Relaxed crystal structures

TlBa2RuO6 (C2/m), relaxed in r2SCAN:
{"group": "C2/m", "cell": {"a": 10.191, "b": 5.885, "c": 5.943, "beta": 125.48}, "sites": [["Tl", "2a", 0, 0, 0], ["Ba", "4i", 0.2494, 0, 0.7481], ["Ru", "2d", 0, 0.5, 0.5], ["O", "4i", 0.2663, 0, 0.2198], ["O", "8j", 0.0244, 0.2654, 0.2924]]}

Ba2LaRuO6 (C2/m), relaxed in r2SCAN:
{"group": "C2/m", "cell": {"a": 10.446, "b": 6.027, "c": 6.098, "beta": 125.24}, "sites": [["Ba", "4i", 0.2477, 0, 0.7443], ["La", "2a", 0, 0, 0], ["Ru", "2d", 0, 0.5, 0.5], ["O", "4i", 0.2738, 0, 0.2219], ["O", "8j", 0.0278, 0.2709, 0.3029]]}

BaSr2RuO6 (P21), relaxed in r2SCAN:
{"group": "P2_1", "cell": {"a": 5.935, "b": 6.033, "c": 8.423, "beta": 89.27}, "sites": [["Ru", "2a", 0.7547, 0, 0.7597], ["Sr", "2a", 0.7442, -0.0032, 0.2489], ["Sr", "2a", 0.2595, 0.9502, -0.001], ["Ba", "2a", 0.2368, 0.0342, 0.5003], ["O", "2a", 0.8412, 0.0306, 0.9747], ["O", "2a", 0.6852, 0.9838, 0.5369], ["O", "2a", 0.4933, 0.1838, 0.8042], ["O", "2a", 0.0146, 0.8144, 0.7195], ["O", "2a", 0.931, 0.2602, 0.7144], ["O", "2a", 0.5765, 0.7427, 0.8054]]}

BaAuRuO5 (Imma), relaxed in r2SCAN:
{"group": "Imma", "cell": {"a": 6.014, "b": 7.295, "c": 10.424}, "sites": [["Ru", "4a", 0, 0, 0], ["Au", "4c", 0.25, 0.25, 0.25], ["Ba", "4e", 0, 0.25, 0.5849], ["O", "4e", 0, 0.25, 0.9349], ["O", "16j", 0.2437, 0.0569, 0.1163]]}

BaGaRuO5 (C2/c), relaxed in r2SCAN:
{"group": "C2/c", "cell": {"a": 6.93, "b": 9.397, "c": 7.341, "beta": 113.24}, "sites": [["Ru", "4b", 0, 0.5, 0], ["Ga", "4e", 0, 0.1949, 0.25], ["Ba", "4e", 0, 0.8357, 0.25], ["O", "4e", 0, 0.5494, 0.25], ["O", "8f", 0.2059, 0.0712, 0.4162], ["O", "8f", 0.093, 0.3055, 0.0943]]}

BaZnRuO5 (P-1), relaxed in r2SCAN:
{"group": "P-1", "cell": {"a": 5.552, "b": 5.911, "c": 7.352, "alpha": 108.42, "beta": 96.58, "gamma": 109.62}, "sites": [["Ba", "2i", 0.3652, 0.6995, 0.1902], ["Zn", "2i", 0.2971, 0.6535, 0.682], ["Ru", "1a", 0, 0, 0], ["Ru", "1b", 0, 0, 0.5], ["O", "2i", 0.0422, 0.1405, 0.7887], ["O", "2i", 0.0727, 0.7095, 0.8643], ["O", "2i", 0.2552, 0.8587, 0.5362], ["O", "2i", 0.2716, 0.3126, 0.5347], ["O", "2i", 0.3666, 0.1975, 0.1125]]}

BaAgRuO5 (Imma), relaxed in r2SCAN:
{"group": "Imma", "cell": {"a": 5.942, "b": 7.287, "c": 10.492}, "sites": [["Ru", "4a", 0, 0, 0], ["Ag", "4c", 0.25, 0.25, 0.25], ["Ba", "4e", 0, 0.25, 0.5854], ["O", "4e", 0, 0.25, 0.9305], ["O", "16j", 0.2436, 0.0586, 0.1137]]}

BaAuRuO5 (Cmcm), relaxed in r2SCAN:
{"group": "Cmcm", "cell": {"a": 5.503, "b": 11.517, "c": 7.18}, "sites": [["Ru", "4a", 0, 0, 0], ["Au", "4c", 0, 0.6055, 0.25], ["Ba", "4c", 0, 0.2959, 0.25], ["O", "4c", 0, 0.9447, 0.25], ["O", "16h", 0.2472, 0.1174, 0.0534]]}

BaBiRuO5 (C2/c), relaxed in r2SCAN:
{"group": "C2/c", "cell": {"a": 5.446, "b": 11.845, "c": 7.292, "beta": 86.74}, "sites": [["Ru", "4a", 0, 0, 0], ["Bi", "4e", 0, 0.677, 0.25], ["Ba", "4e", 0, 0.3691, 0.25], ["O", "4e", 0, 0.9367, 0.25], ["O", "8f", 0.1732, 0.1363, 0.0692], ["O", "8f", 0.6805, 0.0693, 0.0616]]}

BaPdRuO5 (Cmcm), relaxed in r2SCAN:
{"group": "Cmcm", "cell": {"a": 5.452, "b": 11.165, "c": 7.205}, "sites": [["Ba", "4c", 0, 0.3002, 0.25], ["Pd", "4c", 0, 0.6072, 0.25], ["Ru", "4a", 0, 0, 0], ["O", "4c", 0, 0.9386, 0.25], ["O", "16h", 0.246, 0.1152, 0.0568]]}

Ba2FeRuO6 (P63mc), relaxed in r2SCAN:
{"group": "P6_3mc", "cell": {"a": 5.747, "c": 9.532}, "sites": [["Ba", "2a", 0, 0, 0], ["Ba", "2b", "1/3", "2/3", 0.2495], ["Ru", "2b", "1/3", "2/3", 0.6134], ["Fe", "2b", "1/3", "2/3", 0.8954], ["O", "6c", 0.4974, 0.5026, 0.4935], ["O", "6c", 0.1818, 0.8182, 0.7378]]}
